Relaxed crystal structures

Zr4Ir (I4/m), relaxed in r2SCAN:
{"group": "I4/m", "cell": {"a": 7.839, "c": 3.395}, "sites": [["Zr", "8h", 0.2217, 0.4143, 0], ["Ir", "2a", 0, 0, 0]]}

Zr2GeTe (R3m), relaxed in r2SCAN:
{"group": "R3m", "cell": {"a": 3.9, "c": 20.659}, "sites": [["Zr", "3a", 0, 0, 0], ["Zr", "3a", 0, 0, 0.1923], ["Ge", "3a", 0, 0, 0.5944], ["Te", "3a", 0, 0, 0.7632]]}

Zr2GeTe (P63/mmc), relaxed in r2SCAN:
{"group": "P6_3/mmc", "cell": {"a": 3.954, "c": 13.421}, "sites": [["Zr", "4f", "1/3", "2/3", 0.1048], ["Ge", "2a", 0, 0, 0], ["Te", "2d", "1/3", "2/3", 0.75]]}

Zr2GeTe (P63/mmc), no spin, relaxed in r2SCAN:
{"group": "P6_3/mmc", "cell": {"a": 3.843, "c": 14.183}, "sites": [["Zr", "4f", "1/3", "2/3", 0.1064], ["Ge", "2a", 0, 0, 0], ["Te", "2b", 0, 0, 0.25]]}

Zr10NiSnSb4 (I422), relaxed in r2SCAN:
{"group": "I422", "cell": {"a": 11.155, "c": 5.548}, "sites": [["Zr", "4c", 0, 0.5, 0], ["Zr", "16k", 0.0768, 0.2155, 0.242], ["Ni", "2a", 0, 0, 0], ["Sn", "2b", 0, 0, 0.5], ["Sb", "8j", 0.1633, 0.6633, 0.25]]}

Zr5Au3 (P4/mmm), relaxed in r2SCAN:
{"group": "P4/mmm", "cell": {"a": 3.307, "c": 15.244}, "sites": [["Zr", "1a", 0, 0, 0], ["Zr", "2g", 0, 0, 0.2413], ["Zr", "2h", 0.5, 0.5, 0.3778], ["Au", "1b", 0, 0, 0.5], ["Au", "2h", 0.5, 0.5, 0.126]]}

Zr2Co3Ga (P63/mmc), relaxed in r2SCAN:
{"group": "P6_3/mmc", "cell": {"a": 4.967, "c": 8.248}, "sites": [["Zr", "4f", "1/3", "2/3", 0.071], ["Co", "6h", 0.8264, 0.6528, 0.25], ["Ga", "2a", 0, 0, 0]]}
